Relaxed surfaces of BLiO2 (R-3m)

Miller indices refer to the conventional cell with roughly a = 3.1 Å, c = 14.7 Å. A slab's termination, or an adsorbate's site, needn't be the most stable one. Unless it was free, the lattice is the bulk crystal's, which may come from another functional.

A (01-12) slab (6 B, 6 Li and 12 O atoms), relaxed in r2SCAN:
24
Lattice="3.1387 0 0 0 5.1246 0 0 0 27.6614" pbc="T T F"
O 0 2.469 7.507
B 0 3.712 7.657
Li 1.569 1.147 7.83
O 0 4.953 7.866
O 1.569 1.313 9.923
B 1.569 2.548 10.144
Li 0 5.094 10.157
O 1.569 3.778 10.386
O 0 0.149 12.366
B 0 1.38 12.603
Li 1.569 3.942 12.605
O 0 2.611 12.841
O 1.569 4.113 14.82
B 1.569 0.219 15.058
Li 0 2.782 15.056
O 1.569 1.45 15.295
O 0 2.945 17.276
Li 1.569 1.629 17.505
B 0 4.175 17.517
O 0 0.286 17.738
Li 0 0.451 19.831
O 1.569 1.77 19.795
B 1.569 3.011 20.004
O 1.569 4.254 20.154

A (11-20) slab (7 B, 7 Li and 14 O atoms), relaxed in r2SCAN:
28
Lattice="5.1246 0 0 -1.9224 5.0852 0 0 0 23.4761" pbc="T T F"
B 0 0 6.932
O 1.02 0.734 6.976
O 2.183 4.351 6.976
Li 1.601 2.543 7.343
Li 2.562 0 8.412
O 3.061 1.941 8.547
B -0.961 2.543 8.528
O 0.141 3.144 8.547
B 0 0 10.151
O 1.127 0.557 10.16
O 2.076 4.528 10.16
Li 1.601 2.543 10.251
Li 2.562 0 11.738
O 3.017 2.03 11.738
B -0.961 2.543 11.738
O 0.185 3.056 11.738
Li 1.601 2.543 13.225
B 0 0 13.325
O 1.127 0.557 13.316
O 2.076 4.528 13.316
O 3.061 1.941 14.929
B -0.961 2.543 14.948
O 0.141 3.144 14.929
Li 2.562 0 15.064
Li 1.601 2.543 16.133
B 0 0 16.544
O 1.02 0.734 16.5
O 2.183 4.351 16.5
